Relaxed structures: CsRb2Au3As2

In CsRb2Au3As2, every As atom was replaced by P, Sb or Bi. Each began in the structure of CsRb2Au3As2, and the atoms and the lattice relaxed within its symmetry.

CsRb2Au3As2 (R-3m), relaxed in SCAN (VASP):
{"group": "R-3m", "cell": {"a": 6.48, "c": 20.414}, "sites": [["As", "6c", 0, 0, 0.245], ["Au", "9d", 0, 0.5, 0.5], ["Cs", "3a", 0, 0, 0], ["Rb", "6c", 0, 0, 0.415]]}

CsRb2Au3As2 (R-3m), relaxed in MS0 (VASP):
{"group": "R-3m", "cell": {"a": 6.509, "c": 20.707}, "sites": [["As", "6c", 0, 0, 0.2439], ["Au", "9d", 0, 0.5, 0.5], ["Cs", "3a", 0, 0, 0], ["Rb", "6c", 0, 0, 0.4141]]}

CsRb2Au3As2 (R-3m), relaxed in LDA (SIESTA):
{"group": "R-3m", "cell": {"a": 6.044, "c": 20.724}, "sites": [["As", "6c", 0, 0, 0.2542], ["Au", "9d", 0, 0.5, 0.5], ["Cs", "3a", 0, 0, 0], ["Rb", "6c", 0, 0, 0.4148]]}

CsRb2Au3P2 (R-3m), relaxed in PBEsol (our DFT code):
{"group": "R-3m", "cell": {"a": 6.285, "c": 20.136}, "sites": [["Au", "9d", 0, 0.5, 0.5], ["Cs", "3a", 0, 0, 0], ["P", "6c", 0, 0, 0.2438], ["Rb", "6c", 0, 0, 0.4117]]}

CsRb2Au3P2 (R-3m), relaxed in SCAN (VASP):
{"group": "R-3m", "cell": {"a": 6.445, "c": 19.873}, "sites": [["Au", "9d", 0, 0.5, 0.5], ["Cs", "3a", 0, 0, 0], ["P", "6c", 0, 0, 0.2401], ["Rb", "6c", 0, 0, 0.4125]]}

CsRb2Au3P2 (R-3m), relaxed in MS0 (VASP):
{"group": "R-3m", "cell": {"a": 6.441, "c": 20.231}, "sites": [["Au", "9d", 0, 0.5, 0.5], ["Cs", "3a", 0, 0, 0], ["P", "6c", 0, 0, 0.2401], ["Rb", "6c", 0, 0, 0.4117]]}

CsRb2Au3P2 (R-3m), relaxed in LDA (SIESTA):
{"group": "R-3m", "cell": {"a": 6.045, "c": 20.067}, "sites": [["Au", "9d", 0, 0.5, 0.5], ["Cs", "3a", 0, 0, 0], ["P", "6c", 0, 0, 0.249], ["Rb", "6c", 0, 0, 0.4122]]}

CsRb2Au3Sb2 (R-3m), relaxed in SCAN (VASP):
{"group": "R-3m", "cell": {"a": 6.665, "c": 21.478}, "sites": [["Au", "9d", 0, 0.5, 0.5], ["Cs", "3a", 0, 0, 0], ["Rb", "6c", 0, 0, 0.4197], ["Sb", "6c", 0, 0, 0.2494]]}

CsRb2Au3Sb2 (R-3m), relaxed in MS0 (VASP):
{"group": "R-3m", "cell": {"a": 6.698, "c": 21.795}, "sites": [["Au", "9d", 0, 0.5, 0.5], ["Cs", "3a", 0, 0, 0], ["Rb", "6c", 0, 0, 0.4186], ["Sb", "6c", 0, 0, 0.2481]]}

CsRb2Au3Sb2 (R-3m), relaxed in LDA (SIESTA):
{"group": "R-3m", "cell": {"a": 6.172, "c": 21.788}, "sites": [["Au", "9d", 0, 0.5, 0.5], ["Cs", "3a", 0, 0, 0], ["Rb", "6c", 0, 0, 0.4201], ["Sb", "6c", 0, 0, 0.2584]]}

CsRb2Au3Bi2 (R-3m), relaxed in PBEsol (our DFT code):
{"group": "R-3m", "cell": {"a": 6.457, "c": 22.347}, "sites": [["Au", "9d", 0, 0.5, 0.5], ["Bi", "6c", 0, 0, 0.2569], ["Cs", "3a", 0, 0, 0], ["Rb", "6c", 0, 0, 0.4216]]}

CsRb2Au3Bi2 (R-3m), relaxed in SCAN (VASP):
{"group": "R-3m", "cell": {"a": 6.671, "c": 21.931}, "sites": [["Au", "9d", 0, 0.5, 0.5], ["Bi", "6c", 0, 0, 0.254], ["Cs", "3a", 0, 0, 0], ["Rb", "6c", 0, 0, 0.422]]}

CsRb2Au3Bi2 (R-3m), relaxed in MS0 (VASP):
{"group": "R-3m", "cell": {"a": 6.713, "c": 22.175}, "sites": [["Au", "9d", 0, 0.5, 0.5], ["Bi", "6c", 0, 0, 0.2523], ["Cs", "3a", 0, 0, 0], ["Rb", "6c", 0, 0, 0.4207]]}

CsRb2Au3Bi2 (R-3m), relaxed in LDA (SIESTA):
{"group": "R-3m", "cell": {"a": 6.192, "c": 22.193}, "sites": [["Au", "9d", 0, 0.5, 0.5], ["Bi", "6c", 0, 0, 0.2617], ["Cs", "3a", 0, 0, 0], ["Rb", "6c", 0, 0, 0.4226]]}

CsRb2Au3Sb2 (R-3m), held on the lattice of CsRb2Au3As2, relaxed in r2SCAN (our DFT code):
{"group": "R-3m", "cell": {"a": 6.435, "c": 20.815}, "sites": [["Au", "9d", 0, 0.5, 0.5], ["Cs", "3a", 0, 0, 0], ["Rb", "6c", 0, 0, 0.4208], ["Sb", "6c", 0, 0, 0.2571]]}

CsRb2Au3Sb2 (R-3m), held on the lattice of CsRb2Au3As2, relaxed in PBEsol (our DFT code):
{"group": "R-3m", "cell": {"a": 6.288, "c": 20.79}, "sites": [["Au", "9d", 0, 0.5, 0.5], ["Cs", "3a", 0, 0, 0], ["Rb", "6c", 0, 0, 0.4206], ["Sb", "6c", 0, 0, 0.2588]]}

CsRb2Au3Sb2 (R-3m), held on the lattice of CsRb2Au3As2, relaxed in SCAN (VASP):
{"group": "R-3m", "cell": {"a": 6.479, "c": 20.415}, "sites": [["Au", "9d", 0, 0.5, 0.5], ["Cs", "3a", 0, 0, 0], ["Rb", "6c", 0, 0, 0.421], ["Sb", "6c", 0, 0, 0.2552]]}

CsRb2Au3Sb2 (R-3m), held on the lattice of CsRb2Au3As2, relaxed in MS0 (VASP):
{"group": "R-3m", "cell": {"a": 6.508, "c": 20.71}, "sites": [["Au", "9d", 0, 0.5, 0.5], ["Cs", "3a", 0, 0, 0], ["Rb", "6c", 0, 0, 0.4199], ["Sb", "6c", 0, 0, 0.2541]]}

CsRb2Au3Sb2 (R-3m), held on the lattice of CsRb2Au3As2, relaxed in LDA (SIESTA):
{"group": "R-3m", "cell": {"a": 6.043, "c": 20.724}, "sites": [["Au", "9d", 0, 0.5, 0.5], ["Cs", "3a", 0, 0, 0], ["Rb", "6c", 0, 0, 0.4217], ["Sb", "6c", 0, 0, 0.2635]]}
